Relaxed surfaces of BaKPtRh3Bi4 (P-1)

Miller indices refer to the conventional cell with roughly a = 4.9 Å, b = 9.6 Å, c = 10.4 Å, alpha = 90.0°, beta = 87.7°, gamma = 90.0°. A slab's termination, or an adsorbate's site, needn't be the most stable one. Unless it was free, the lattice is the bulk crystal's, which may come from another functional.

A (010) slab (4 Ba, 16 Bi, 4 K, 4 Pt and 12 Rh atoms), relaxed in r2SCAN+rVV10:
40
Lattice="4.7992 0 0 -0.1248 10.517 0 0 0 33.4829" pbc="T T F"
Bi 0.92 1.022 7.867
K 0.835 7.765 8.001
Bi 3.249 4.873 8.086
Rh 0.855 3.674 8.315
Rh 3.327 0.018 8.699
Pt 0.803 10.181 10.273
Ba 3.293 2.222 10.63
Bi 0.844 5.013 10.6
Rh 3.241 6.228 10.573
Bi 3.208 8.94 10.832
Bi 0.93 0.845 12.973
Rh 0.823 3.611 12.961
Bi 3.222 4.905 13.054
Ba 0.823 7.596 13.189
Pt 3.226 10.134 13.49
K 3.147 2.19 15.448
Rh 1.017 10.022 15.37
Bi 0.778 4.731 15.502
Rh 3.181 6.052 15.541
Bi 3.359 8.753 15.826
Bi 0.498 0.758 17.657
Rh 0.676 3.459 17.942
Bi 3.079 4.779 17.981
K 0.709 7.321 18.035
Rh 2.715 10.005 18.113
Pt 0.505 9.894 19.993
Ba 3.034 1.915 20.294
Bi 0.635 4.605 20.429
Rh 3.033 5.9 20.522
Bi 2.927 8.665 20.51
Bi 0.649 0.571 22.651
Rh 0.616 3.282 22.91
Bi 3.012 4.498 22.883
Ba 0.563 7.289 22.853
Pt 2.929 9.846 23.21
Rh 0.53 9.493 24.784
Rh 3.002 5.836 25.168
Bi 0.608 4.637 25.397
K 3.021 1.746 25.482
Bi 2.936 8.489 25.616

A (010) slab (4 Ba, 16 Bi, 4 K, 4 Pt and 12 Rh atoms), relaxed in r2SCAN+rVV10:
40
Lattice="4.7992 0 0 -0.1248 10.517 0 0 0 33.1656" pbc="T T F"
Bi 1.263 1.099 7.913
Bi 3.484 4.998 7.878
Rh 1.096 3.795 8.169
Ba 1.083 7.9 8.18
Pt 3.564 10.469 8.608
Rh 1.206 10.306 10.343
Rh 3.417 6.339 10.359
K 3.399 2.471 10.463
Bi 1.015 5.087 10.467
Bi 3.552 9.015 10.839
Bi 0.795 1.083 12.658
Rh 0.931 3.797 12.86
Bi 3.335 5.129 12.905
K 0.96 7.67 13.017
Rh 3.022 10.336 13.125
Pt 0.776 10.221 15.004
Ba 3.301 2.278 15.283
Bi 0.89 4.973 15.337
Rh 3.289 6.255 15.44
Bi 3.196 8.986 15.518
Bi 0.933 0.86 17.647
Rh 0.841 3.591 17.726
Bi 3.239 4.873 17.828
Ba 0.828 7.568 17.883
Pt 3.228 10.142 18.161
Rh 0.982 10.027 20.04
K 3.17 2.176 20.148
Bi 0.794 4.717 20.261
Rh 3.199 6.049 20.306
Bi 3.334 8.763 20.508
Bi 0.577 0.831 22.327
Bi 3.114 4.759 22.698
K 0.73 7.375 22.703
Rh 0.713 3.507 22.806
Rh 2.799 10.057 22.822
Pt 0.44 9.894 24.558
Ba 3.047 1.947 24.985
Rh 3.033 6.051 24.997
Bi 0.646 4.848 25.288
Bi 2.866 8.747 25.252
